Relaxed structures from a DFT study of W on Si's site in SiC (P63mc); 4H polytype, quasi-cubic (k) Si site, neutral

They can include metastable forms, forms that only their symmetry keeps from distorting, and reference structures, such as a clean host or a free molecule. Many lattices were held, and may come from another functional.

A supercell with the defect (36 C, 35 Si and 1 W atoms, net moment 2 μB), relaxed in r2SCAN:
72
Lattice="9.228 0 0 4.614 7.9917 0 0 0 10.0714" pbc="T T T"
Si 3.104 0.001 0.008
Si 6.125 0.001 0.007
Si 1.553 2.687 0.007
Si 4.614 2.664 0
Si 7.675 2.688 0.008
Si 3.063 5.303 0.008
Si 6.164 5.304 0.007
C 4.614 2.664 1.887
C 7.691 2.665 1.894
C 10.765 2.664 1.893
C 6.153 5.328 1.893
C 9.228 5.328 1.884
C 12.302 5.328 1.894
C 7.69 7.99 1.894
C 10.766 7.99 1.893
C 0 0 1.98
Si 3.076 1.776 2.519
Si 6.152 1.776 2.519
Si 9.228 1.781 2.54
Si 4.614 4.439 2.519
Si 7.691 4.441 2.52
Si 10.764 4.44 2.52
Si 6.156 7.101 2.54
Si 9.228 7.102 2.52
Si 12.3 7.101 2.54
C 3.076 1.776 4.413
C 6.152 1.776 4.413
C 9.228 1.782 4.434
C 4.614 4.44 4.413
C 7.693 4.442 4.407
C 10.763 4.441 4.407
C 6.158 7.1 4.434
C 9.228 7.1 4.407
C 12.298 7.101 4.434
Si 0 0 5.049
Si 4.614 2.664 5.037
Si 7.689 2.671 5.034
Si 10.767 2.671 5.034
Si 6.157 5.323 5.034
Si 9.228 5.328 5.035
Si 12.298 5.323 5.034
Si 7.697 7.989 5.034
Si 10.76 7.989 5.034
C 4.614 2.664 6.928
C 7.688 2.675 6.911
C 10.768 2.675 6.912
C 6.16 5.32 6.912
C 9.228 5.328 6.923
C 12.295 5.32 6.911
C 7.701 7.988 6.911
C 10.755 7.988 6.912
C 0 0 6.966
Si 1.572 0.907 7.532
Si 7.656 0.908 7.532
Si 4.614 6.177 7.532
Si 4.614 0.886 7.556
Si 3.075 3.553 7.556
Si 6.153 3.553 7.556
Si 9.228 3.551 7.551
Si 7.689 6.216 7.551
Si 10.767 6.216 7.551
C 4.614 0.887 9.449
C 1.674 0.966 9.394
C 7.554 0.967 9.394
C 3.075 3.552 9.449
C 6.153 3.552 9.449
C 9.228 3.55 9.447
C 4.613 6.059 9.394
C 7.688 6.217 9.447
C 10.767 6.217 9.447
W 0 0 9.984
Si 9.228 5.328 10.069

A supercell with the defect (128 C, 127 Si and 1 W atoms, net moment 2 μB), relaxed in r2SCAN:
256
Lattice="12.304 0 0 6.152 10.6556 0 0 0 20.1428" pbc="T T T"
Si 3.116 0.001 0.006
Si 9.188 0 0.005
Si 1.56 2.698 0.006
Si 4.617 2.665 -0.001
Si 7.687 2.665 -0.001
Si 10.741 2.697 0.004
Si 6.152 5.324 -0.002
Si 9.228 5.328 0.002
Si 12.303 5.329 0
Si 15.378 5.328 0.003
Si 4.595 7.956 0.005
Si 7.706 7.953 0.003
Si 10.767 7.99 0
Si 13.838 7.989 0
Si 12.304 10.653 0.003
C 1.54 2.668 1.892
C 4.614 2.664 1.887
C 7.69 2.664 1.887
C 10.764 2.668 1.891
C 6.152 5.328 1.887
C 9.229 5.328 1.89
C 12.304 5.328 1.889
C 15.379 5.329 1.891
C 4.611 7.989 1.892
C 7.692 7.988 1.891
C 10.766 7.991 1.889
C 13.841 7.991 1.889
C 9.233 10.654 1.893
C 12.304 10.654 1.891
C 15.376 10.654 1.892
C 0.001 0 1.971
Si 3.077 1.777 2.521
Si 6.153 1.776 2.519
Si 9.229 1.776 2.521
Si 12.305 1.785 2.535
Si 4.615 4.441 2.519
Si 7.691 4.441 2.519
Si 10.766 4.443 2.524
Si 13.843 4.443 2.524
Si 6.153 7.104 2.521
Si 9.23 7.103 2.524
Si 12.305 7.104 2.521
Si 15.379 7.103 2.524
Si 7.698 9.764 2.535
Si 10.769 9.767 2.524
Si 13.841 9.767 2.524
Si 16.912 9.764 2.535
C 3.077 1.777 4.415
C 6.154 1.778 4.413
C 9.231 1.777 4.415
C 12.306 1.787 4.428
C 4.616 4.442 4.413
C 7.692 4.442 4.413
C 10.768 4.443 4.416
C 13.844 4.443 4.417
C 6.154 7.106 4.415
C 9.231 7.104 4.416
C 12.306 7.105 4.414
C 15.381 7.105 4.417
C 7.7 9.765 4.428
C 10.77 9.769 4.417
C 13.843 9.769 4.417
C 16.913 9.765 4.428
Si 0.001 0.001 5.037
Si 3.08 0 5.043
Si 6.153 0.001 5.039
Si 9.227 0 5.043
Si 1.54 2.667 5.043
Si 4.615 2.665 5.037
Si 7.691 2.665 5.037
Si 10.766 2.667 5.043
Si 3.077 5.329 5.039
Si 6.153 5.329 5.037
Si 9.229 5.328 5.038
Si 12.305 5.329 5.039
Si 4.613 7.991 5.043
Si 7.693 7.991 5.043
Si 10.768 7.992 5.039
Si 13.843 7.992 5.039
C 0 0 6.926
C 3.078 0.001 6.929
C 6.152 0.001 6.926
C 9.227 0.001 6.929
C 1.54 2.665 6.929
C 4.615 2.664 6.925
C 7.69 2.664 6.925
C 10.765 2.665 6.929
C 3.077 5.328 6.926
C 6.152 5.328 6.925
C 9.228 5.328 6.926
C 12.304 5.328 6.925
C 4.614 7.99 6.929
C 7.69 7.99 6.929
C 10.766 7.992 6.925
C 13.842 7.992 6.926
Si 1.537 0.887 7.556
Si 4.614 0.888 7.557
Si 7.689 0.888 7.557
Si 10.765 0.887 7.556
Si 3.076 3.551 7.557
Si 6.151 3.551 7.555
Si 9.227 3.551 7.557
Si 12.303 3.551 7.556
Si 4.614 6.214 7.557
Si 7.689 6.214 7.557
Si 10.765 6.215 7.555
Si 13.842 6.215 7.555
Si 6.151 8.879 7.556
Si 9.227 8.879 7.556
Si 12.303 8.879 7.555
Si 15.379 8.879 7.556
C 1.536 0.886 9.45
C 4.612 0.887 9.449
C 7.688 0.887 9.449
C 10.764 0.886 9.45
C 3.074 3.55 9.449
C 9.226 3.55 9.449
C 6.15 3.55 9.448
C 12.302 3.55 9.449
C 4.613 6.214 9.449
C 7.688 6.214 9.449
C 10.764 6.214 9.447
C 13.84 6.214 9.447
C 6.15 8.878 9.45
C 9.226 8.878 9.449
C 12.302 8.878 9.447
C 15.378 8.878 9.449
Si -0.001 -0.001 10.072
Si 3.075 -0.001 10.072
Si 6.151 0 10.071
Si 9.227 -0.001 10.072
Si 1.537 2.663 10.072
Si 4.614 2.663 10.072
Si 7.689 2.663 10.072
Si 10.765 2.663 10.072
Si 3.075 5.327 10.071
Si 6.151 5.326 10.072
Si 9.227 5.327 10.071
Si 12.303 5.327 10.07
Si 4.613 7.991 10.072
Si 7.689 7.991 10.072
Si 10.765 7.991 10.07
Si 13.841 7.991 10.069
C 0 0 11.959
C 3.075 -0.001 11.959
C 6.152 0 11.956
C 9.228 -0.001 11.959
C 1.537 2.663 11.959
C 4.614 2.664 11.958
C 7.689 2.664 11.958
C 10.766 2.663 11.959
C 3.076 5.327 11.956
C 6.152 5.327 11.958
C 9.227 5.327 11.957
C 12.304 5.328 11.955
C 4.614 7.992 11.959
C 7.69 7.992 11.959
C 10.766 7.991 11.955
C 13.841 7.991 11.955
Si 3.078 1.777 12.588
Si 6.153 1.776 12.589
Si 9.228 1.777 12.588
Si 12.305 1.775 12.59
Si 4.615 4.44 12.589
Si 7.691 4.44 12.589
Si 10.767 4.442 12.585
Si 13.842 4.442 12.585
Si 6.153 7.103 12.588
Si 9.23 7.104 12.585
Si 12.305 7.104 12.587
Si 15.379 7.104 12.585
Si 7.689 9.769 12.59
Si 10.768 9.767 12.585
Si 13.842 9.767 12.585
Si 16.92 9.769 12.59
C 3.079 1.778 14.48
C 6.154 1.777 14.482
C 9.229 1.778 14.48
C 12.306 1.776 14.487
C 4.616 4.442 14.482
C 7.692 4.442 14.482
C 10.769 4.445 14.476
C 13.843 4.445 14.476
C 6.154 7.105 14.48
C 9.233 7.104 14.476
C 12.306 7.105 14.48
C 15.379 7.105 14.476
C 7.691 9.77 14.487
C 10.77 9.767 14.476
C 13.842 9.767 14.476
C 16.922 9.77 14.487
Si 0.001 0.001 15.119
Si 3.083 -0.001 15.098
Si 6.153 -0.001 15.102
Si 4.615 2.665 15.106
Si 7.691 2.665 15.106
Si 10.766 2.671 15.098
Si 13.844 2.671 15.098
Si 6.153 5.329 15.106
Si 9.23 5.329 15.102
Si 12.305 5.33 15.103
Si 15.38 5.33 15.102
Si 7.695 7.988 15.098
Si 10.768 7.992 15.103
Si 13.842 7.992 15.103
Si 16.915 7.989 15.098
Si 15.375 10.654 15.098
C 0 0 17.038
C 4.614 2.664 16.994
C 7.69 2.664 16.994
C 10.764 2.677 16.979
C 13.845 2.677 16.978
C 6.152 5.328 16.994
C 9.23 5.329 16.989
C 12.304 5.329 16.992
C 15.378 5.329 16.988
C 7.7 7.983 16.979
C 10.767 7.991 16.992
C 13.841 7.991 16.991
C 16.908 7.984 16.978
C 9.241 10.651 16.978
C 12.304 10.653 16.988
C 15.368 10.651 16.978
Si 1.575 0.909 17.602
Si 4.62 0.886 17.622
Si 7.684 0.886 17.623
Si 10.728 0.908 17.603
Si 3.077 3.557 17.623
Si 6.151 3.551 17.626
Si 9.225 3.557 17.623
Si 12.303 3.552 17.62
Si 4.609 6.211 17.623
Si 7.693 6.211 17.624
Si 10.766 6.215 17.623
Si 13.841 6.215 17.623
Si 6.151 8.836 17.603
Si 9.228 8.879 17.62
Si 12.303 8.878 17.623
Si 15.378 8.878 17.62
C 4.637 0.887 19.516
C 7.665 0.888 19.516
C 1.682 0.97 19.466
C 10.62 0.969 19.466
C 3.087 3.571 19.516
C 6.151 3.551 19.518
C 9.214 3.571 19.517
C 12.302 3.55 19.517
C 4.602 6.193 19.517
C 7.7 6.194 19.517
C 10.765 6.214 19.518
C 13.839 6.214 19.518
C 6.15 8.712 19.466
C 9.226 8.877 19.517
C 12.302 8.877 19.518
C 15.376 8.877 19.517
W 0.001 0.001 20.046

A supercell with the defect (36 C, 35 Si and 1 W atoms, net moment 2 μB), relaxed in HSE06 with r2SCAN's correction to the forces for the k-mesh:
72
Lattice="9.2062 0 0 4.6031 7.9728 0 0 0 10.0483" pbc="T T T"
Si 1.546 2.679 0.008
Si 7.654 2.68 0.008
Si 6.147 5.288 0.008
Si 12.258 5.288 0.008
Si 7.698 7.971 0.008
Si 10.71 7.971 0.008
C 1.534 2.658 1.889
C 4.603 2.657 1.882
C 7.673 2.658 1.889
C 6.139 5.315 1.889
C 9.206 5.314 1.879
C 12.274 5.315 1.889
C 7.673 7.97 1.89
C 10.741 7.971 1.889
C 0 -0.001 1.965
Si 3.072 1.774 2.513
Si 6.14 1.774 2.513
Si 9.209 1.777 2.532
Si 4.606 4.431 2.513
Si 7.676 4.432 2.514
Si 10.741 4.432 2.514
Si 6.143 7.087 2.532
Si 9.209 7.086 2.514
Si 12.275 7.087 2.532
C 3.076 1.778 4.402
C 6.144 1.778 4.402
C 9.213 1.783 4.422
C 4.61 4.435 4.402
C 7.682 4.437 4.396
C 10.744 4.437 4.396
C 6.149 7.09 4.422
C 9.213 7.089 4.396
C 12.277 7.09 4.422
Si 0.003 0.003 5.037
Si 3.079 0.001 5.02
Si 6.134 0.001 5.021
Si 4.606 2.661 5.025
Si 7.674 2.668 5.02
Si 10.745 2.668 5.021
Si 6.146 5.314 5.021
Si 9.209 5.318 5.024
Si 12.273 5.314 5.02
C 4.604 2.658 6.912
C 7.671 2.669 6.894
C 10.744 2.669 6.895
C 6.148 5.307 6.895
C 9.207 5.315 6.907
C 12.266 5.307 6.894
C 7.684 7.968 6.894
C 10.731 7.969 6.895
C 0.001 0 6.953
Si 1.568 0.904 7.513
Si 4.602 0.882 7.539
Si 7.635 0.904 7.513
Si 3.066 3.542 7.539
Si 6.137 3.542 7.539
Si 9.205 3.54 7.533
Si 4.601 6.158 7.513
Si 7.669 6.199 7.533
Si 10.74 6.199 7.533
C 4.598 0.88 9.426
C 1.667 0.96 9.372
C 7.529 0.96 9.372
C 3.062 3.539 9.426
C 6.133 3.539 9.426
C 9.2 3.536 9.425
C 4.596 6.037 9.372
C 7.664 6.197 9.425
C 10.736 6.197 9.425
W 4.601 7.971 9.943
Si 4.6 2.655 10.047
Si 9.203 5.313 10.045

A supercell with the defect (36 C, 35 Si and 1 W atoms, net moment 2 μB), relaxed in PBEsol with r2SCAN's correction to the forces for the k-mesh:
72
Lattice="9.2371 0 0 4.6185 7.9995 0 0 0 10.0796" pbc="T T T"
Si 4.615 2.664 -0.001
Si 7.681 2.689 0.013
Si 10.787 2.69 0.013
Si 6.169 5.307 0.013
Si 12.296 5.306 0.014
Si 7.725 7.996 0.014
Si 10.746 7.995 0.013
C 1.54 2.667 1.898
C 4.619 2.666 1.888
C 7.699 2.667 1.897
C 3.077 5.331 1.898
C 6.16 5.332 1.897
C 9.237 5.332 1.887
C 4.62 7.998 1.937
C 7.7 7.998 1.898
C 10.777 7.997 1.897
Si 3.083 1.78 2.522
Si 6.161 1.78 2.522
Si 9.241 1.779 2.532
Si 4.621 4.445 2.522
Si 7.703 4.447 2.525
Si 10.777 4.447 2.525
Si 6.162 7.112 2.533
Si 9.241 7.109 2.525
Si 12.32 7.113 2.531
C 3.086 1.784 4.416
C 6.165 1.784 4.416
C 9.244 1.787 4.431
C 4.625 4.45 4.416
C 7.707 4.453 4.412
C 10.779 4.453 4.412
C 6.167 7.115 4.432
C 9.244 7.113 4.412
C 12.32 7.116 4.431
Si 3.088 0.002 5.036
Si 6.156 0.001 5.035
Si 4.622 2.67 5.042
Si 7.701 2.677 5.035
Si 10.781 2.676 5.036
Si 6.166 5.333 5.036
Si 9.24 5.337 5.043
Si 12.314 5.334 5.035
Si 0.003 0.004 5.053
C 4.62 2.666 6.935
C 7.698 2.678 6.916
C 10.78 2.678 6.917
C 6.168 5.326 6.917
C 9.238 5.333 6.931
C 12.307 5.326 6.916
C 7.71 7.995 6.916
C 10.766 7.995 6.917
C 0.001 0 6.977
Si 1.573 0.906 7.539
Si 7.661 0.907 7.537
Si 4.616 6.179 7.537
Si 4.617 0.884 7.562
Si 3.076 3.554 7.562
Si 6.158 3.554 7.563
Si 9.236 3.551 7.558
Si 7.694 6.22 7.559
Si 10.776 6.22 7.558
C 1.673 0.963 9.406
C 7.554 0.961 9.403
C 4.609 6.056 9.404
C 4.613 0.882 9.455
C 9.231 3.547 9.456
C 3.072 3.551 9.455
C 6.153 3.55 9.455
C 7.689 6.218 9.456
C 10.771 6.217 9.455
W 4.617 7.996 9.942
Si 9.233 5.33 10.078
